Relaxed surfaces of Nb2O5 (I4/mmm)

Miller indices refer to the conventional cell with roughly a = 20.4 Å, c = 3.8 Å. A slab's termination, or an adsorbate's site, needn't be the most stable one. Unless it was free, the lattice is the bulk crystal's, which may come from another functional.

A (110) slab (16 Nb and 40 O atoms), relaxed in r2SCAN:
56
Lattice="3.8023 0 0 1.9011 14.4657 0 0 0 27.4606" pbc="T T F"
O 3.802 2.067 7.425
O 1.901 12.398 7.425
O 1.901 4.078 7.496
O 3.802 6.382 7.507
O 1.901 8.084 7.507
O 3.802 10.388 7.496
O 1.901 0 7.645
Nb 1.901 1.911 7.924
Nb 1.901 5.822 7.936
Nb 3.802 8.644 7.936
Nb 3.802 12.555 7.924
O 1.901 2.043 9.679
O 1.901 5.886 9.701
O 3.802 8.58 9.701
O 3.802 12.423 9.679
O 3.802 2.094 11.643
O 1.901 12.372 11.643
O 1.901 0 11.661
O 3.802 6.341 11.675
O 1.901 8.124 11.675
Nb 1.901 1.893 11.83
O 1.901 4.026 11.763
Nb 1.901 5.798 11.839
Nb 3.802 8.668 11.839
O 3.802 10.439 11.763
Nb 3.802 12.573 11.83
O 1.901 1.944 13.73
O 1.901 5.999 13.73
O 3.802 8.467 13.73
O 3.802 12.522 13.73
Nb 1.901 1.893 15.631
Nb 1.901 5.798 15.622
Nb 3.802 8.668 15.622
Nb 3.802 12.573 15.631
O 1.901 4.026 15.698
O 3.802 10.439 15.698
O 1.901 0 15.8
O 3.802 2.094 15.818
O 3.802 6.341 15.785
O 1.901 8.124 15.785
O 1.901 12.372 15.818
O 1.901 2.043 17.781
O 1.901 5.886 17.759
O 3.802 8.58 17.759
O 3.802 12.423 17.781
Nb 1.901 1.911 19.536
Nb 1.901 5.822 19.525
Nb 3.802 8.644 19.525
Nb 3.802 12.555 19.536
O 1.901 0 19.815
O 3.802 2.067 20.036
O 1.901 4.078 19.965
O 3.802 6.382 19.953
O 1.901 8.084 19.953
O 3.802 10.388 19.965
O 1.901 12.398 20.036

A (101) slab (48 Nb and 120 O atoms), relaxed in r2SCAN with the first 60 atoms held:
168
Lattice="14.5901 0 0 0.2477 14.588 0 0 0 25.9948" pbc="T T F"
O 12.269 1.866 11.128
O 8.125 6.08 11.128
O 6.217 8.021 11.128
O 2.074 12.235 11.128
Nb 8.601 8.456 11.501
O 1.826 1.795 11.669
O 12.321 6.078 11.684
O 10.343 8.199 11.698
O 8.374 10.202 11.698
O 6.286 12.216 11.684
Nb 12.463 8.377 12.002
Nb 8.587 12.319 12.002
O 6.038 1.672 12.211
O 1.774 6.009 12.211
O 14.342 8.188 12.227
O 12.326 10.131 12.213
O 10.339 12.152 12.213
O 8.43 14.201 12.227
Nb 8.34 1.491 12.492
Nb 1.632 8.313 12.492
Nb 12.459 12.25 12.507
O 10.091 1.598 12.738
O 8.126 3.614 12.741
O 5.969 5.869 12.749
O 3.752 8.063 12.741
O 1.769 10.063 12.738
O 14.342 12.098 12.736
O 12.34 14.135 12.736
Nb 12.212 1.428 12.997
Nb 8.353 5.353 12.997
Nb 5.494 8.261 12.997
Nb 1.635 12.186 12.997
O 7.877 7.745 13.246
O 14.095 1.516 13.258
O 12.078 3.551 13.256
O 10.095 5.55 13.254
O 5.721 10 13.254
O 3.756 12.016 13.256
O 1.755 14.067 13.258
Nb 1.388 1.364 13.488
Nb 12.215 5.301 13.502
Nb 5.507 12.123 13.502
O 3.508 1.462 13.782
O 1.521 3.483 13.782
O 14.095 5.426 13.768
O 12.073 7.605 13.784
O 7.808 11.942 13.784
O 5.664 14 13.768
Nb 5.26 1.295 13.992
Nb 1.384 5.237 13.992
O 7.561 1.398 14.311
O 5.473 3.411 14.296
O 3.504 5.414 14.296
O 1.526 7.536 14.311
O 12.021 11.819 14.326
Nb 5.246 5.158 14.494
O 11.773 1.379 14.867
O 7.63 5.593 14.867
O 5.722 7.534 14.867
O 1.578 11.748 14.867
O 12.651 2.241 7.445
O 8.934 6.658 7.422
O 9.538 11.829 7.357
O 10.835 8.867 7.5
O 7.189 8.958 7.463
Nb 9.045 8.458 7.702
O 2.113 2.205 7.847
O 8.671 0.278 7.886
O 6.741 12.61 7.946
O 12.754 10.736 7.971
O 12.663 6.84 8.051
O 0.198 8.726 8.139
Nb 12.86 8.731 8.234
Nb 8.557 13.004 8.178
O 2.184 6.691 8.53
O 12.593 14.204 8.55
O 6.6 2.047 8.563
O 4.248 8.548 8.592
O 8.566 4.006 8.654
Nb 2.085 8.669 8.748
O 2.292 10.513 8.666
O 0.419 12.48 8.681
Nb 8.696 1.985 8.8
Nb 13.169 12.433 8.773
Nb 12.619 1.61 9.03
O 10.469 1.948 9.04
Nb 6.007 8.681 9.034
O 6.597 6.497 9.099
Nb 8.742 5.738 9.187
O 4.219 12.338 9.274
O 2.35 14.35 9.304
O 12.65 4.011 9.43
Nb 2.269 12.535 9.368
O 14.493 1.561 9.454
Nb 1.811 1.812 9.48
O 8.678 8.267 9.511
O 10.478 5.884 9.59
O 6.18 10.373 9.6
Nb 12.678 5.716 9.711
Nb 5.967 12.569 9.755
O 3.959 1.927 9.893
O 1.885 3.962 9.89
O 14.541 6.002 10.034
O 12.562 8.528 10.004
O 8.364 12.523 10.016
O 6.047 14.387 10.028
Nb 5.701 1.852 10.165
Nb 1.864 5.707 10.151
O 5.99 3.938 10.51
O 3.973 5.953 10.496
O 1.959 8.296 10.53
O 12.671 12.154 10.471
O 8.132 1.766 10.56
Nb 5.748 5.723 10.689
Nb 8.099 7.89 15.306
O 5.715 11.847 15.435
O 1.176 1.46 15.524
O 11.888 5.318 15.465
O 9.874 7.661 15.499
O 7.857 9.676 15.485
Nb 11.983 7.907 15.844
Nb 8.146 11.762 15.83
O 5.483 1.091 15.978
O 1.285 5.086 15.991
O 13.896 7.612 15.961
O 8.048 13.815 15.967
O 11.962 9.652 16.104
O 9.888 11.686 16.102
Nb 7.88 1.045 16.24
Nb 1.169 7.898 16.284
O 7.667 3.241 16.395
O 3.369 7.729 16.405
O 5.169 5.347 16.484
Nb 12.036 11.802 16.515
O 13.944 12.053 16.541
Nb 11.578 1.079 16.627
O 1.197 9.603 16.565
O 9.628 1.276 16.721
O 11.745 13.852 16.691
Nb 5.104 7.875 16.807
O 7.25 7.117 16.896
Nb 7.84 4.932 16.961
O 3.378 11.666 16.955
Nb 1.228 12.004 16.965
Nb 0.678 1.181 17.222
Nb 11.762 4.944 17.247
Nb 5.15 11.629 17.195
O 13.428 1.134 17.314
O 11.555 3.101 17.329
O 5.281 9.608 17.341
O 9.599 5.066 17.403
O 7.247 11.566 17.432
O 1.501 13.998 17.445
O 11.663 6.922 17.465
Nb 5.29 0.61 17.817
Nb 0.987 4.883 17.761
O 13.649 4.888 17.855
O 1.184 6.774 17.944
O 7.106 1.003 18.049
O 1.093 2.877 18.024
O 11.734 11.409 18.148
O 5.176 13.336 18.109
Nb 4.802 5.155 18.293
O 3.012 4.747 18.495
O 6.658 4.656 18.531
O 1.196 11.373 18.55
O 4.309 1.785 18.637
O 4.913 6.956 18.573

A (211) slab (48 Nb and 120 O atoms), relaxed in r2SCAN with the first 58 atoms held:
168
Lattice="14.5901 0 0 -0.7432 15.5317 0 0 0 25.285" pbc="T T F"
Nb 6.25 0.669 10.901
Nb 8.587 12.118 10.873
O 8.552 0.912 11.131
O 6.465 5.452 11.12
O 10.339 12.073 11.137
O 1.755 14.255 11.132
O 12.569 7.471 11.192
Nb 12.459 12.3 11.348
O 12.764 1.163 11.627
Nb 8.849 5.119 11.587
O 8.374 10.117 11.625
O -0.248 12.278 11.622
O 5.664 14.442 11.611
O 10.591 5.415 11.717
O 2.022 7.664 11.687
Nb 1.635 12.48 11.809
O 2.321 1.361 12.135
Nb 12.71 5.316 12.055
O 12.326 10.302 12.11
O 3.756 12.456 12.118
O 8.621 3.471 12.199
O 0 5.554 12.227
O 6.217 7.93 12.175
Nb 8.601 8.491 12.292
Nb 5.507 12.669 12.282
Nb 1.88 5.496 12.515
O 10.343 8.361 12.589
O 1.769 10.495 12.604
O 7.808 12.646 12.615
O 6.534 1.514 12.67
O 12.573 3.664 12.681
O 3.999 5.798 12.696
Nb 12.463 8.663 12.77
Nb 8.835 1.49 13.003
Nb 5.741 5.668 12.993
O 8.125 6.229 13.11
O -0.248 8.606 13.058
O 5.721 10.688 13.086
O 10.587 1.703 13.167
O 2.017 3.857 13.175
Nb 1.632 8.843 13.23
O 12.021 12.798 13.15
Nb 12.707 1.679 13.476
O 12.321 6.495 13.598
O 3.752 8.744 13.568
O 0 1.881 13.663
O 5.969 4.043 13.66
Nb 5.494 9.041 13.698
O 1.578 12.997 13.658
O 7.935 15.249 13.674
Nb 1.883 1.859 13.937
O 4.003 2.086 14.148
O 1.774 6.688 14.093
O 7.877 8.708 14.165
O 5.791 13.247 14.154
O 11.845 15.436 14.153
Nb 5.755 2.041 14.412
Nb 8.092 13.491 14.384
O 12.522 11.263 6.67
O 2.809 11.993 7.123
O 9.172 5.385 7.251
Nb 6.442 14.346 7.599
O 8.163 14.715 7.553
O 7.21 3.637 7.71
O 8.79 8.28 7.711
O 13.033 5.739 7.783
O 6.249 12.581 7.777
O 11.208 3.663 8.038
O 0.499 10.69 7.993
Nb 9.379 3.695 8.098
Nb 13.216 10.554 8.065
O 2.402 6.08 8.236
O 12.737 8.654 8.213
O 0.551 3.971 8.344
O 9.076 1.768 8.392
Nb 2.383 10.944 8.419
Nb 13.265 3.915 8.569
Nb 9.004 6.837 8.58
O 3.029 0.005 8.656
O 4.434 4.206 8.707
O 2.408 8.904 8.748
O 4.472 10.706 8.725
O 6.833 6.227 8.776
O 13.159 2.055 8.9
Nb 2.44 4.196 9.018
O 6.015 15.332 9.044
Nb 6.258 4.154 9.141
O 10.847 6.834 9.104
Nb 12.784 7.062 9.117
Nb 6.243 10.872 9.062
O 8.191 11.331 9.19
O 6.517 9.043 9.43
Nb 9.404 0.187 9.488
O 11.167 0.254 9.532
O 0.177 7.217 9.517
O 2.464 2.502 9.638
Nb 2.055 7.332 9.576
O 12.556 11.398 9.596
O 8.79 4.503 9.69
O 0.47 0.419 9.986
O 4.324 7.211 9.999
Nb 13.233 0.387 10.062
O 6.419 2.564 10.093
O 12.938 4.838 10.135
O 2.149 11.763 10.1
O 8.349 13.93 10.11
Nb 2.452 0.464 10.222
Nb 6.08 7.341 10.172
O 12.359 14.062 10.461
O 2.247 5.191 10.583
O 8.448 7.242 10.642
O 4.513 0.682 10.724
O 6.188 11.798 10.673
O 8.155 2.362 14.612
O 5.894 6.917 14.643
O 9.829 13.478 14.561
O 12.096 8.968 14.702
O 1.984 0.097 14.824
Nb 8.263 6.818 15.113
Nb 11.89 13.695 15.063
O 5.993 0.229 15.175
O 12.194 2.397 15.185
O 1.404 9.321 15.151
O 7.923 11.595 15.192
Nb 1.109 13.772 15.223
O 10.018 6.948 15.286
O 13.872 13.74 15.299
O 5.553 9.656 15.596
O 11.879 11.657 15.647
O 1.787 2.762 15.689
Nb 12.288 6.827 15.709
O 14.165 6.942 15.768
O 3.175 13.905 15.753
Nb 4.939 13.972 15.797
O 7.826 5.116 15.855
O 6.151 2.828 16.095
Nb 8.084 10.005 16.144
Nb 8.1 3.288 16.223
Nb 1.558 7.097 16.168
O 3.496 7.325 16.181
O 7.584 14.359 16.241
Nb 11.903 9.964 16.267
O 1.183 12.105 16.385
O 11.935 5.255 16.537
O 7.509 7.932 16.509
O 9.87 3.453 16.56
O 9.908 9.953 16.578
O 11.313 14.154 16.629
Nb 5.338 7.322 16.705
Nb 1.077 10.244 16.717
Nb 11.96 3.216 16.866
O 13.792 10.188 16.941
O 5.266 12.392 16.894
O 11.94 8.08 17.049
O 1.605 5.505 17.072
Nb 1.126 3.605 17.22
O 3.134 10.496 17.247
Nb 4.964 10.464 17.187
O 13.843 3.469 17.292
O 8.094 1.578 17.508
O 1.309 8.42 17.502
O 5.552 5.879 17.574
O 7.132 10.523 17.575
O 5.436 14.976 17.732
Nb 7.158 15.345 17.686
O 5.171 8.774 18.034
O 11.534 2.166 18.162
O 1.821 2.896 18.615
